Relaxed structures: amorphous SiO2/HfO2 with an oxide layer of 75% Ba and 25% Pa

Each slab has the added oxide between SiO2 below and HfO2 above. Learned potentials melted, quenched and relaxed it. DFT then relaxed only its middle, for up to 12 steps.

A slab (Ba6Hf24O107Pa2Si24), relaxed in r2SCAN:
163
Lattice="10.5 0 0 0 10.5 0 0 0 30" pbc="T T F"
O 7.487 4.775 5.296
O 4.785 4.361 5.405
O 6.222 2.207 5.568
O 9.976 4.324 5.729
O 2.153 3.563 5.765
O 9.567 6.902 5.761
Si 6.265 3.812 5.854
O 1.538 8.068 5.981
O 0.274 1.742 6.055
Si 8.825 5.439 6.059
O 6.051 10.086 6.128
O 8.296 1.01 6.222
O 9.984 9.557 6.15
Si 0.625 3.317 6.299
Si 3.409 4.463 6.288
O 2.889 5.972 6.31
O 4.306 8.141 6.385
Si 10.488 8.053 6.499
Si 9.77 0.587 6.643
Si 6.728 1.001 6.552
Si 2.859 7.511 6.75
Si 5.507 8.925 7.131
O 6.395 3.799 7.475
O 8.242 5.737 7.545
O 6.797 7.999 7.569
O 3.838 4.085 7.822
O 0.604 3.731 7.854
O 9.853 0.628 8.25
O 6.477 1.127 8.18
O 0.049 7.833 8.151
O 2.609 7.785 8.333
Si 7.15 6.618 8.362
O 4.895 9.647 8.45
Si 5.287 4.387 8.484
O 5.663 5.964 8.55
Si 1.253 8.218 9.152
Si 5.742 0.253 9.316
O 2.495 2.383 9.334
Si 1.081 3.2 9.345
O 1.091 9.784 9.609
Si 10.418 0.475 9.741
O 7.68 6.793 9.854
O 5.44 3.955 10.02
O 4.689 1.129 10.12
O 0.181 2.051 10.09
O 1.092 4.58 10.178
O 6.733 10 10.363
O 1.298 7.282 10.465
Si 3.264 1.748 10.639
O 9.299 10.487 10.777
Si 0.761 5.863 11.107
O 9.682 6.013 11.311
Si 8.257 6.75 11.364
Si 7.977 9.849 11.447
O 3.622 3.085 11.526
Si 4.758 4.235 11.469
O 2.603 0.71 11.617
O 4.022 5.67 11.703
O 8.314 8.306 11.763
Ba 3.776 8.888 11.797
O 7.359 5.959 12.422
O 1.471 5.691 12.521
O 5.791 3.968 12.677
O 7.601 0.034 12.836
Si 3.052 5.817 13.089
Si 6.769 4.973 13.585
O 3.122 7.322 13.631
O 5.068 10.016 13.583
Ba 3.819 2.05 13.927
O 3.183 4.656 14.144
Si 6.546 10.429 14.108
O 7.781 4.01 14.382
O 5.901 5.857 14.634
O 6.395 1.441 14.67
O 7.006 9.45 15.316
Ba 1.095 6.472 15.389
O 9.294 7.596 15.386
Hf 6.987 2.912 15.936
O 5.058 3.398 15.991
O 1.713 8.88 16.22
Ba 4.236 9.342 16.173
O 3.083 1.308 16.252
Hf 5.21 5.527 16.48
Pa 8.178 8.205 16.837
O 3.046 4.7 17.023
O 6.951 4.557 17.108
O 3.895 7.024 17.207
Hf 3.578 2.796 17.312
O 7.522 1.668 17.376
O 6.416 6.983 17.437
Si 1.075 8.825 17.662
O 10.032 9.309 17.775
O 8.992 6.346 17.867
Ba 10.283 1.427 17.998
O 1.125 7.239 18.178
O 7.538 9.445 18.56
O 2.158 2.299 18.749
O 4.859 2.263 18.799
Pa 2.981 6.013 18.813
O 1.852 9.802 18.8
O 4.902 10.243 18.814
O 5.076 5.051 18.887
Hf 7.206 5.576 18.936
Hf 6.716 0.837 19.068
O 1.215 4.772 19.061
O 8.715 4.221 19.307
Hf 10.111 5.993 19.496
Hf 3.369 0.776 19.572
O 8.62 0.98 19.772
O 7.89 7.207 20.015
O 2.849 7.445 20.3
Ba 5.364 8.138 20.383
Hf 8.651 9.178 20.45
O 10.357 7.687 20.491
O 0.073 2.267 20.571
O 6.676 2.301 20.579
Hf 1.624 3.427 20.646
Hf 5.071 3.596 20.585
Hf 1.479 8.862 20.731
Hf 8.687 2.875 20.788
O 3.311 4.832 20.908
O 3.406 2.266 20.969
O 6.634 4.914 20.973
O 6.92 10.027 21.067
O 3.158 10.072 21.113
O 10.387 10.091 21.122
O 10.386 4.824 21.179
O 1.581 3.664 22.739
O 5.083 3.661 22.737
O 8.578 3.663 22.736
O 1.585 8.914 22.743
O 5.079 8.912 22.736
O 8.58 8.912 22.739
O 1.581 0.942 22.935
O 5.079 0.94 22.936
O 8.581 0.939 22.933
O 1.582 6.192 22.933
O 5.081 6.189 22.931
O 8.582 6.191 22.933
Hf 3.331 5.077 23.219
Hf 6.83 5.077 23.22
Hf 10.33 5.079 23.221
Hf 3.33 10.327 23.225
Hf 6.829 10.328 23.221
Hf 10.331 10.329 23.224
Hf 1.581 2.415 24.323
Hf 5.08 2.415 24.324
Hf 8.579 2.415 24.321
Hf 1.583 7.663 24.325
Hf 5.081 7.664 24.321
Hf 8.581 7.664 24.324
O 6.831 1.269 24.746
O 10.33 1.27 24.748
O 3.332 3.71 24.695
O 6.831 3.712 24.697
O 10.328 3.711 24.695
O 3.332 6.516 24.746
O 6.831 6.519 24.745
O 10.332 6.518 24.748
O 3.334 8.959 24.701
O 6.828 8.961 24.696
O 10.33 8.96 24.699
O 3.329 1.268 24.75

A slab (Ba6Hf24O107Pa2Si24), relaxed in r2SCAN:
163
Lattice="10.5 0 0 0 10.5 0 0 0 30" pbc="T T F"
O 8.751 1.072 5.373
O 0.899 1.515 5.49
O 9.747 3.645 5.58
O 7.981 8.925 5.65
O 6.188 0.344 5.851
O 3.649 1.097 5.905
O 9.071 6.394 5.857
Si 9.928 2.061 5.96
Si 7.746 10.481 6.09
O 7.373 4.471 6.229
Si 8.949 4.845 6.362
Si 2.13 1.106 6.488
Si 8.864 7.868 6.532
O 10.311 8.581 6.611
Si 5.07 1.144 6.703
O 5.533 2.681 6.869
O 1.906 10.106 7.065
Si 6.373 3.944 7.38
O 9.815 1.931 7.59
O 2.064 2.247 7.622
O 8.029 0.079 7.696
O 5.334 5.141 7.721
Si 0.784 9.171 7.748
O 9.45 4.824 7.919
O 8.181 7.773 8.017
O 4.922 0.519 8.203
O 1.421 7.861 8.434
Si 9.256 0.728 8.528
O 7.304 3.575 8.673
O 10.433 10.126 8.76
O 3.167 4.187 8.87
Si 4.35 5.271 8.989
Si 2.384 2.801 9.085
O 3.718 6.763 9.069
Si 8.485 4.571 9.216
Si 2.137 6.918 9.492
O 1.163 5.643 9.635
Si 7.983 7.479 9.584
Si 4.637 0.857 9.743
O 7.728 5.912 9.654
O 3.285 1.733 9.911
O 8.906 1.282 10.012
O 1.163 3.051 10.072
O 5.883 1.743 10.244
O 9.491 4.267 10.43
O 5.015 4.975 10.409
O 9.302 7.96 10.435
O 6.72 8.067 10.447
Si 0.604 4.481 10.633
O 4.409 10.025 10.622
O 2.196 7.604 10.929
Si 6.435 2.507 11.545
O 7.074 3.999 11.495
Si 9.068 1.222 11.658
Si 9.353 8.578 11.941
Si 5.455 4.775 11.96
Si 6.522 7.697 12.042
O 9.372 10.165 12.011
O 7.51 1.49 12.239
O 0.92 4.744 12.154
Si 4.255 9.823 12.232
O 5.192 3.099 12.445
O 6.29 6.154 12.436
Si 1.848 8.005 12.404
O 10.036 2.171 12.458
O 5.285 8.582 12.62
O 2.665 9.414 12.599
O 8.005 8.049 12.72
O 0.239 8.104 12.675
O 4.003 5.127 12.805
O 4.516 0.59 13.119
Ba 2.447 2.561 13.111
Ba 9.164 4.522 13.355
O 2.488 7.109 13.571
Si 3.312 5.792 14.103
Ba 6.321 1.487 14.808
O 2.198 4.914 14.885
O 4.147 3.055 15.215
O 4.445 6.197 15.214
Ba 2.934 9.065 15.374
O 6.989 4.274 15.525
O 1.946 0.876 15.556
O 10.104 4.68 16.03
O 4.644 0.172 16.22
Hf 5.212 4.543 16.244
O 8.516 2.02 16.34
Ba 9.969 10.389 16.31
Hf 3.41 1.716 16.543
Hf 1.414 5.24 16.738
O 1.726 7.238 16.674
O 8.318 8.483 16.923
Ba 5.768 8.261 17.145
Pa 8.525 3.822 17.219
O 5.414 2.698 17.299
O 2.099 3.269 17.343
O 8.098 5.744 17.936
O 5.547 5.45 17.972
O 2.773 5.668 18.381
O 0.183 8.783 18.358
O 0.06 0.886 18.543
O 0.147 6.183 18.497
Hf 8.976 7.547 18.46
O 6.721 0.099 18.619
O 3.266 1.192 18.643
O 3.524 8.763 18.674
O 10.152 3.553 18.819
Hf 1.829 7.569 18.785
Hf 1.365 2.309 18.982
Pa 5.834 1.965 19.195
O 7.299 3.578 19.21
O 6.895 7.708 19.34
Hf 6.733 5.592 19.663
O 4.6 3.342 20.052
Hf 10.424 10.083 20.082
Hf 3.21 10.174 20.088
Hf 3.386 4.937 20.152
Hf 0.009 5.009 20.17
O 8.965 8.679 20.208
Hf 7.189 9.608 20.301
O 1.696 3.718 20.352
O 1.633 8.934 20.386
O 8.677 5.903 20.542
O 5.14 0.382 20.64
O 8.536 0.631 20.646
O 1.595 0.944 20.629
O 5.005 6.093 20.647
O 1.66 6.257 20.622
O 3.35 4.862 22.289
O 6.851 4.864 22.287
O 10.358 4.87 22.292
O 3.352 10.114 22.285
O 6.856 10.113 22.285
O 10.351 10.119 22.287
O 3.353 2.14 22.482
O 6.855 2.14 22.481
O 10.353 2.147 22.478
O 3.353 7.389 22.484
O 6.855 7.39 22.482
O 10.355 7.396 22.481
Hf 1.601 1.029 22.767
Hf 5.103 1.027 22.769
Hf 8.605 1.028 22.771
Hf 1.603 6.277 22.776
Hf 5.103 6.276 22.773
Hf 8.605 6.279 22.771
Hf 3.353 3.612 23.873
Hf 6.854 3.611 23.871
Hf 10.354 3.613 23.873
Hf 3.354 8.863 23.869
Hf 6.855 8.863 23.87
Hf 10.354 8.865 23.871
O 5.102 4.905 24.245
O 8.601 4.905 24.243
O 1.602 10.158 24.24
O 5.103 10.155 24.242
O 8.602 10.156 24.246
O 1.601 2.463 24.297
O 5.104 2.463 24.295
O 8.605 2.464 24.299
O 1.604 4.906 24.252
O 1.604 7.717 24.299
O 5.104 7.714 24.296
O 8.605 7.714 24.298

A slab (Ba6Hf24O107Pa2Si24), relaxed in r2SCAN:
163
Lattice="10.5 0 0 0 10.5 0 0 0 31" pbc="T T F"
O 8.5 3.417 5.485
O 6.526 1.433 6.004
Si 7.221 2.867 6.405
O 3.839 0.305 6.573
O 5.876 3.805 6.618
Si 9.366 3.855 6.875
Si 5.399 0.698 6.97
O 9.153 5.465 7.027
O 0.466 3.497 7.095
O 6.089 9.77 7.238
O 1.533 9.385 7.424
Si 2.679 0.043 7.721
O 3.312 3.668 7.718
O 8.234 2.994 7.757
O 7.688 7.738 7.815
Si 4.943 3.433 7.928
O 1.906 1.447 7.953
Si 1.785 3.06 8.02
Si 8.811 6.591 8.148
O 5.182 1.82 8.16
O 10.291 7.312 8.34
Si 6.584 8.789 8.405
Si 1.046 8.331 8.603
O 2.461 7.602 9.047
O 5.242 8.067 9.028
O 5.672 4.279 9.108
O 3.459 9.999 9.067
O 8.081 5.749 9.345
O 1.367 3.552 9.516
O 7.314 9.8 9.454
Si 3.756 8.474 9.599
O 0.505 9.265 9.817
Si 6.728 5.097 10.049
O 3.482 5.138 10.545
O 8.281 1.598 10.814
Si 2.135 4.274 10.811
Si 7.868 10.482 10.828
O 5.87 6.155 10.901
O 7.092 3.859 11.047
O 3.852 7.873 11.098
O 9.991 7.074 11.243
Si 10.347 8.669 11.225
O 9.073 9.62 11.367
Si 4.306 6.3 11.486
O 9.482 4.243 11.607
O 2.525 2.927 11.681
Si 8.375 3.062 11.66
O 1.245 5.246 11.707
Ba 5.156 2.062 11.76
O 6.638 10.269 11.878
Si 10.228 5.667 12.156
O 0.802 9.059 12.449
O 2.571 0.583 12.733
Si 2.096 2.138 13.045
O 4.167 6.009 13.011
O 8.013 2.635 13.162
O 0.539 2.15 13.427
Si 6.714 9.556 13.414
Si 1.779 9.829 13.461
O 10.093 5.963 13.692
O 7.836 8.507 13.669
O 5.249 8.914 13.657
O 5.46 3.268 13.773
O 2.724 8.669 13.995
O 6.671 0.499 14.256
O 2.914 2.755 14.264
Si 7.794 1.696 14.48
O 9.142 0.794 14.589
O 0.999 10.449 14.741
Si 4.139 8.721 14.814
Si 0.134 1.362 14.866
Ba 6.119 5.833 14.862
Si 4.417 3.094 14.974
Ba 2.065 5.748 15.05
Ba 9.469 8.157 15.577
O 4.15 7.373 15.682
O 7.437 2.392 15.849
O 4.131 4.417 15.818
O 4.155 9.867 15.934
O 4.689 1.88 15.978
O 0.326 2.226 16.149
O 7.213 9.152 16.641
Pa 6.172 0.5 16.907
O 7.994 6.478 16.907
O 1.547 7.663 17.196
O 1 5.003 17.346
Ba 2.567 2.657 17.576
Ba 8.974 3.768 17.68
Pa 3.308 8.437 17.753
O 5.326 6.456 18.021
Hf 6.94 7.593 18.11
O 7.991 0.79 18.192
O 5.218 9.216 18.241
O 2.218 10.425 18.223
O 5.22 1.257 18.545
Hf 1.041 6.142 18.945
O 2.988 6.791 19.298
O 10.12 7.479 19.429
O 6.707 3.923 19.555
O 3.675 4.05 19.608
Hf 5.27 5.319 19.691
O 10.472 4.614 19.764
O 7.04 9.164 19.791
O 7.143 6.597 19.925
Hf 8.449 0.238 19.981
O 3.418 9.162 20.003
Hf 1.868 0.169 20.133
O 10.391 10.081 20.146
Hf 5.172 10.416 20.075
O 1.427 2.115 20.326
O 8.994 2.094 20.513
O 6.709 1.022 20.917
O 3.691 1.085 20.869
Hf 10.445 3.378 21.218
Hf 10.455 8.262 21.224
Hf 3.323 3.023 21.271
Hf 7.096 2.992 21.251
O 4.961 6.636 21.264
O 1.397 6.807 21.272
Hf 3.187 7.657 21.334
Hf 6.764 7.892 21.399
O 5.205 3.819 21.783
O 8.587 8.964 21.804
O 5.247 9.193 21.821
O 1.692 9.316 21.81
O 1.743 4.071 21.926
O 8.63 4.153 21.912
O 3.416 2.77 23.49
O 6.912 2.774 23.493
O 10.418 2.778 23.489
O 3.417 8.022 23.481
O 6.917 8.025 23.486
O 10.416 8.027 23.489
O 3.418 0.049 23.684
O 6.919 0.053 23.678
O 10.418 0.054 23.676
O 3.416 5.296 23.677
O 6.918 5.3 23.68
O 10.415 5.304 23.687
Hf 1.664 4.185 23.972
Hf 5.167 4.181 23.971
Hf 8.668 4.188 23.974
Hf 1.667 9.436 23.968
Hf 5.168 9.435 23.968
Hf 8.668 9.437 23.968
Hf 3.417 1.519 25.074
Hf 6.918 1.519 25.074
Hf 10.419 1.521 25.07
Hf 3.418 6.769 25.065
Hf 6.918 6.772 25.069
Hf 10.418 6.774 25.075
O 1.663 2.813 25.446
O 8.669 2.812 25.444
O 1.669 8.064 25.441
O 5.166 8.064 25.439
O 8.667 8.066 25.442
O 1.666 0.37 25.497
O 5.17 0.372 25.495
O 8.668 0.371 25.496
O 5.163 2.814 25.45
O 1.669 5.623 25.498
O 5.167 5.623 25.491
O 8.665 5.624 25.503

A slab (Ba6Hf24O107Pa2Si24), relaxed in r2SCAN:
163
Lattice="10.5 0 0 0 10.5 0 0 0 30" pbc="T T F"
O 1.021 2.878 5.446
O 8.848 3.365 5.426
O 9.662 0.844 5.576
O 3.728 3.622 5.611
O 1.872 5.429 5.633
O 8.934 8.699 5.573
O 8.555 5.945 5.655
O 5.6 1.878 5.914
O 6.349 4.383 5.908
Si 10.038 2.383 5.966
Si 2.183 3.877 6.041
Si 7.954 4.515 6.172
O 3.03 7.819 6.26
Si 8.817 10.15 6.308
Si 5.149 3.364 6.36
Si 9.135 7.288 6.375
O 4.617 9.996 6.428
O 7.244 10.468 6.425
Si 1.817 6.752 6.588
O 0.26 7.228 6.552
Si 5.798 0.552 6.805
Si 4.233 8.568 7.095
O 5.679 7.827 7.29
O 10.024 2.492 7.594
O 2.139 3.711 7.662
O 8.223 7.359 7.734
O 8.171 4.303 7.787
O 9.385 9.998 7.809
O 4.959 3.397 7.987
O 2.187 6.271 8.099
O 5.723 0.973 8.387
Si 9.48 3.697 8.536
Si 6.803 7.678 8.459
O 0.044 4.913 8.638
O 3.749 8.803 8.609
O 1.15 9.013 8.607
Si 1.66 4.864 8.695
Si 10.202 9.527 9.091
Si 5.123 2.285 9.19
O 6.579 6.303 9.35
O 6.656 8.844 9.545
Si 2.508 8.925 9.613
O 9.382 3.081 10.045
O 3.903 2.171 10.149
O 6.455 2.7 10.126
O 2.035 4.783 10.2
O 9.714 9.354 10.525
O 2.241 7.657 10.59
O 2.672 10.166 10.675
O 8.547 5.37 10.939
Si 7.035 5.99 10.865
O 4.714 7.575 11.14
Si 6.042 8.533 11.069
Si 9.207 3.925 11.448
Si 6.443 3.285 11.61
O 6.083 4.881 11.601
O 7.155 7.415 11.656
O 5.938 9.898 11.79
Ba 0.097 6.875 11.938
Si 3.285 7.358 11.881
Ba 2.686 3.439 12.009
Ba 8.212 0.288 12.21
O 7.974 3.118 12.193
Si 2.76 10.207 12.321
O 10.401 4.244 12.414
O 5.529 2.535 12.696
O 2.827 6.105 12.701
O 1.285 0.234 12.823
O 3.028 8.696 12.83
O 3.788 0.666 13.169
O 9.95 8.899 13.524
Si 5.244 1.284 13.734
Si 0.291 10.147 14.012
O 6.477 0.377 14.136
O 9.78 0.891 14.48
O 2.059 2.748 14.507
O 4.778 2.026 15.106
O 1.3 9.78 15.256
Pa 2.729 1.444 15.804
Ba 0.624 4.338 15.901
Si 9.614 1.306 16.122
Ba 5.721 4.31 16.122
Ba 6.363 9.288 16.169
O 0.664 1.651 16.484
O 8.841 2.7 16.525
O 7.005 6.641 16.49
O 9.964 6.882 16.595
Pa 1.014 8.176 16.778
O 3.604 10.285 16.817
O 8.978 10.446 16.761
O 3.178 3.382 16.927
O 2.419 6.627 16.929
Hf 8.209 6.516 17.944
O 7.242 4.609 18.243
O 9.848 4.874 18.45
O 7.642 8.525 18.428
O 10.303 8.731 18.473
O 2.312 1.397 18.617
O 7.479 1.37 18.573
O 4.535 5.007 18.59
O 4.863 8.446 18.562
O 2.304 8.578 18.553
O 4.817 1.493 18.659
O 9.995 1.468 18.781
Hf 8.635 3.097 18.755
Hf 3.572 6.83 18.763
Hf 3.504 3.088 18.855
Hf 8.759 10.237 18.879
Hf 3.54 10.272 18.918
O 1.855 3.497 19.923
O 1.942 6.502 19.872
O 7.21 6.573 19.901
Hf 0.903 1.508 20.124
Hf 6.069 4.893 20.068
Hf 0.469 5.051 20.139
Hf 6.239 8.394 20.092
Hf 6.178 1.416 20.157
Hf 0.877 8.487 20.189
O 7.25 3.21 20.324
O 7.292 10.146 20.374
O 2.026 10.214 20.4
O 4.711 3.239 20.59
O 9.907 3.258 20.575
O 4.716 6.752 20.56
O 10.028 6.818 20.611
O 10.004 10.144 20.585
O 4.779 10.197 20.57
O 0.638 1.477 22.235
O 0.638 4.972 22.239
O 0.639 8.477 22.237
O 5.891 1.479 22.255
O 5.888 4.978 22.254
O 5.891 8.473 22.253
O 3.362 1.476 22.442
O 8.609 1.473 22.439
O 3.364 4.972 22.444
O 8.609 4.974 22.432
O 3.365 8.477 22.444
O 8.61 8.473 22.429
Hf 4.481 3.224 22.74
Hf 9.727 3.224 22.717
Hf 4.481 6.725 22.737
Hf 9.729 6.723 22.717
Hf 4.479 10.226 22.736
Hf 9.727 10.223 22.716
Hf 1.886 1.473 23.825
Hf 7.145 1.472 23.836
Hf 1.89 4.971 23.827
Hf 7.146 4.973 23.833
Hf 1.89 8.474 23.824
Hf 7.147 8.471 23.832
O 0.596 3.223 24.192
O 5.851 3.228 24.213
O 8.294 3.224 24.25
O 0.597 6.724 24.191
O 5.85 6.725 24.213
O 8.294 6.723 24.248
O 0.594 10.229 24.19
O 5.85 10.226 24.208
O 8.293 10.218 24.25
O 3.038 3.221 24.261
O 3.036 6.724 24.254
O 3.035 10.224 24.257

A slab (Ba6Hf24O107Pa2Si24), relaxed in r2SCAN:
163
Lattice="10.5 0 0 0 10.5 0 0 0 30" pbc="T T F"
O 0.058 4.29 5.302
O 0.013 8.662 5.294
O 9.067 2.102 5.411
O 8.322 10.027 5.373
O 1.52 6.485 5.545
O 8.272 7.332 5.568
O 2.578 8.879 5.634
O 6.614 1.457 5.692
O 2.605 4.09 5.667
O 8.034 4.657 5.764
Si 9.034 8.709 5.944
Si 8.101 0.973 6.047
Si 9.26 3.594 5.971
Si 1.323 4.971 6.042
Si 1.286 8.006 6.022
O 4.821 10.1 6.057
O 4.25 2.17 6.151
O 4.728 7.453 6.188
Si 5.319 1.043 6.547
O 4.949 4.838 6.49
Si 3.943 8.838 6.484
Si 3.852 3.66 6.579
Si 8.076 6.075 6.571
Si 5.199 6.271 7.194
O 6.773 6.34 7.455
O 9.481 3.463 7.588
O 1.049 8.034 7.635
O 9.126 8.83 7.568
O 8.233 0.871 7.669
O 1.112 4.947 7.67
O 9.29 6.03 7.653
O 5.707 0.946 8.137
O 3.523 3.583 8.14
O 3.565 8.89 8.063
Si 10.117 4.784 8.292
O 4.507 6.543 8.641
Si 10.39 8.672 8.571
Si 7.152 0.854 8.889
O 1.491 1.993 8.916
O 0.574 10.073 8.885
Si 3.894 7.904 9.355
Si 2.64 3.083 9.466
O 7.342 9.974 9.699
Si 0.869 0.795 9.842
O 9.731 5.238 9.815
O 7.625 7.236 9.756
O 7.503 2.091 9.888
O 10.142 7.855 9.921
O 5.245 8.567 10.016
Si 9.079 6.675 10.26
Si 6.809 8.561 10.283
O 1.521 4.018 10.411
O 9.913 1.106 10.463
O 2.92 7.499 10.535
O 3.766 2.862 10.567
O 1.917 0.424 11.039
Si 8.69 1.978 11.066
O 9.472 3.366 11.463
Si 0.56 3.682 11.723
Ba 4.011 5.279 11.778
O 9.002 6.682 11.865
O 7.05 8.57 11.878
Ba 5.34 1.485 12.036
O 7.94 1.344 12.297
O 1.119 2.396 12.549
Si 1.884 0.92 12.63
O 0.69 4.906 12.792
Si 7.828 7.432 12.758
Ba 1.038 7.967 13.039
O 6.821 6.306 13.261
O 3.274 1.1 13.373
O 5.657 3.607 13.479
O 0.926 10.434 13.457
O 8.634 8.242 13.871
Ba 9.364 1.195 14.295
O 4.352 6.029 14.322
Si 0.471 4.862 14.476
Hf 6.056 5.037 14.657
O 10.3 6.284 14.817
O 1.988 4.732 15.033
O 10.147 3.625 15.084
O 2.241 7.751 15.546
Hf 8.751 7.371 15.702
O 7.761 5.547 15.925
O 9.108 9.738 15.932
Ba 2.247 2.075 15.955
Hf 3.232 6.045 15.983
O 7.98 2.337 16.234
O 6.952 8 16.52
O 5.071 4.844 16.565
Ba 6.585 0.145 16.827
O 4.245 7.5 17.142
O 3.8 0.038 17.181
Hf 2.67 8.835 17.224
Pa 8.97 3.693 17.252
O 9.729 7.776 17.363
Si 9.794 9.412 17.353
O 0.832 9.943 17.522
O 0.321 2.515 17.676
O 2.694 4.949 17.802
Pa 6.147 6.622 17.858
O 5.893 2.311 18.123
O 3.166 2.389 18.306
O 1.633 7.405 18.439
Hf 4.532 3.811 18.465
O 7.464 4.832 18.511
O 8.715 9.91 18.509
O 9.988 5.144 18.712
Hf 3.775 0.708 19.243
O 8.769 2.376 19.152
Hf 1.396 5.532 19.189
O 4.969 5.74 19.155
O 3.172 9.257 19.237
O 7.503 7.362 19.523
Hf 0.348 1.888 19.572
Hf 6.862 2.258 19.94
O 5.577 0.484 20.204
Hf 8.42 5.591 20.221
Hf 1.556 8.566 20.157
O 2.037 0.988 20.29
O 5.037 3.28 20.342
O 1.083 3.662 20.309
Hf 8.708 8.86 20.262
O 0.013 9.982 20.432
O 9.895 7.347 20.556
O 1.77 6.631 20.898
O 7.33 3.953 20.985
O 7.601 1.248 21.597
O 10.15 1.834 21.708
O 2.41 9.302 21.835
O 9.803 5.091 21.869
O 7.564 6.175 21.993
O 7.736 9.005 22.049
O 4.147 5.389 22.109
O 5.051 8.763 22.19
Hf 0.94 0.212 22.39
Hf 0.654 3.557 22.355
Hf 5.639 3.87 22.376
Hf 6.081 0.109 22.458
O 4.944 1.948 22.531
Hf 0.546 6.819 22.612
O 0.088 8.788 22.727
O 1.967 2.108 22.882
Hf 6.218 7.292 23.138
Hf 8.638 1.793 23.3
O 7.272 3.289 23.422
O 1.583 5.014 23.361
Hf 8.427 5.101 23.518
Hf 3.426 8.928 23.593
O 6.149 5.364 23.824
O 2.13 7.342 23.819
Hf 8.811 9.072 23.759
O 9.959 0.344 23.911
O 9.734 3.482 23.943
Hf 3.437 5.601 23.924
O 7.461 0.25 23.966
Hf 3.553 1.699 23.963
O 9.51 6.761 24.004
O 4.745 0.009 24.084
O 2.231 10.491 24.123
O 3.884 3.649 24.438
O 4.515 7.314 24.357
O 7.277 8.05 24.531

A slab (Ba6Hf24O107Pa2Si24), relaxed in r2SCAN:
163
Lattice="10.5 0 0 0 10.5 0 0 0 29" pbc="T T F"
O 4.976 3.59 5.076
O 7.311 4.863 5.128
O 5.118 6.359 5.136
O 6.064 8.851 5.189
O 5.819 0.955 5.277
O 8.28 0.032 5.409
O 8.697 2.614 5.382
O 0.345 1.408 5.455
O 3.318 1.573 5.555
Si 5.746 4.946 5.593
Si 4.845 2.131 5.828
O 3.46 8.271 5.792
Si 6.719 10.214 5.813
Si 8.514 4.124 5.94
O 9.864 5.05 5.886
Si 5.002 7.804 5.866
Si 9.296 1.217 5.958
Si 1.825 1.175 6.133
O 1.703 10.051 6.138
O 1.164 7.209 6.343
Si 2.095 8.552 6.618
Si 0.31 5.913 6.917
O 5.679 4.941 7.225
O 5.481 2.404 7.338
O 1.847 2.175 7.42
O 7.958 3.794 7.437
O 5.318 7.782 7.466
O 6.62 9.999 7.45
O 9.252 0.925 7.588
O 1.253 4.799 7.65
Si 6.4 3.652 7.909
O 9.771 6.56 7.943
O 2.117 8.838 8.217
Si 1.799 3.466 8.399
Si 5.643 9.071 8.399
O 8.858 8.914 8.617
O 4.357 10.012 8.717
Si 8.94 0.062 8.958
Si 9.132 7.406 9.122
O 3.121 3.915 9.17
Si 2.954 9.614 9.356
O 6.473 3.681 9.468
O 0.803 2.786 9.562
O 7.729 6.761 9.725
O 2.309 0.507 9.798
O 6.339 8.833 9.813
O 10.262 0.307 9.879
O 7.7 0.615 9.858
O 3.897 6.261 10.107
Si 0.969 1.307 10.342
Ba 8.716 3.8 10.315
O 10.153 7.137 10.366
Si 3.305 4.794 10.519
O 3.355 8.761 10.704
Si 6.99 7.764 10.828
O 1.878 5.132 11.286
Si 4.04 7.379 11.268
Si 7.312 0.995 11.475
O 4.301 4.019 11.48
O 5.944 1.942 11.557
O 5.645 7.382 11.665
O 1.189 1.452 11.893
Si 9.613 6.968 11.895
O 8.29 8.016 11.865
O 8.568 1.842 11.973
Si 5.469 3.304 12.37
O 8.908 5.583 12.356
O 6.952 10.192 12.364
Ba 3.696 0.635 12.517
O 6.721 4.339 12.48
O 3.186 6.953 12.567
Si 1.824 5.989 12.72
O 0.498 7.044 12.74
Si 7.68 5.226 13.465
Ba 10.003 0.537 13.651
O 4.76 2.926 13.738
O 4.601 9.107 13.831
O 2.008 5.114 13.997
O 6.942 6.552 13.961
Pa 6.61 8.854 14.268
O 8.286 4.371 14.652
O 2.542 0.4 14.87
Ba 4.327 5.886 15.001
O 8.439 9.312 15.019
Ba 2.679 2.888 15.532
O 8.9 1.543 15.643
O 2.585 7.81 15.622
O 6.119 10.472 15.632
O 5.44 7.865 15.991
Pa 3.634 9.457 15.951
O 0.418 3.839 16.24
Hf 8.973 3.458 16.285
Hf 7.806 0.201 16.755
Ba 0.193 7.504 16.79
O 7.332 2.952 17.46
O 7.422 8.795 17.587
O 9.668 9.884 17.64
O 4.386 2.796 17.696
O 9.388 5.219 17.713
O 4.448 5.748 17.791
O 2.035 9.669 17.765
O 1.789 2.257 17.901
O 6.92 5.847 17.869
O 4.633 9.328 17.917
O 9.792 2.339 18.081
Hf 5.817 7.586 18.103
O 1.611 5.954 18.242
Hf 0.61 4.129 18.327
Hf 5.822 4.126 18.252
Hf 0.612 0.65 18.417
O 7.477 0.616 18.772
Hf 3.271 2.341 19.375
Hf 8.327 2.348 19.441
Hf 3.198 5.715 19.403
Hf 8.353 5.829 19.4
Hf 8.444 9.203 19.369
Hf 3.351 9.612 19.447
O 2.086 3.989 19.743
O 7.077 7.617 19.741
O 9.674 7.574 19.682
O 7.199 4.055 19.766
O 4.163 7.596 19.772
O 1.988 0.627 19.863
O 4.516 0.665 19.896
O 4.565 4.114 19.908
O 9.772 4.14 19.941
O 9.737 0.544 19.959
O 3.325 5.84 21.55
O 8.573 5.846 21.55
O 3.323 9.357 21.547
O 8.571 9.356 21.546
O 3.323 2.348 21.555
O 8.574 2.344 21.554
O 5.849 2.342 21.744
O 0.595 5.843 21.747
O 0.596 9.347 21.743
O 5.845 9.342 21.747
O 0.598 2.346 21.753
O 5.847 5.839 21.75
Hf 4.73 0.593 22.036
Hf 9.98 0.596 22.038
Hf 4.73 4.089 22.041
Hf 9.982 4.092 22.041
Hf 4.736 7.591 22.037
Hf 9.983 7.596 22.034
Hf 2.067 2.344 23.141
Hf 7.313 2.34 23.136
Hf 2.068 5.843 23.132
Hf 7.318 5.84 23.135
Hf 2.067 9.347 23.131
Hf 7.318 9.344 23.132
O 3.356 0.596 23.509
O 8.605 0.592 23.511
O 3.358 4.094 23.513
O 8.605 4.095 23.509
O 3.36 7.596 23.502
O 8.61 7.597 23.503
O 0.914 0.593 23.565
O 6.163 0.593 23.561
O 0.917 4.097 23.567
O 6.166 4.088 23.566
O 0.921 7.595 23.555
O 6.171 7.591 23.562
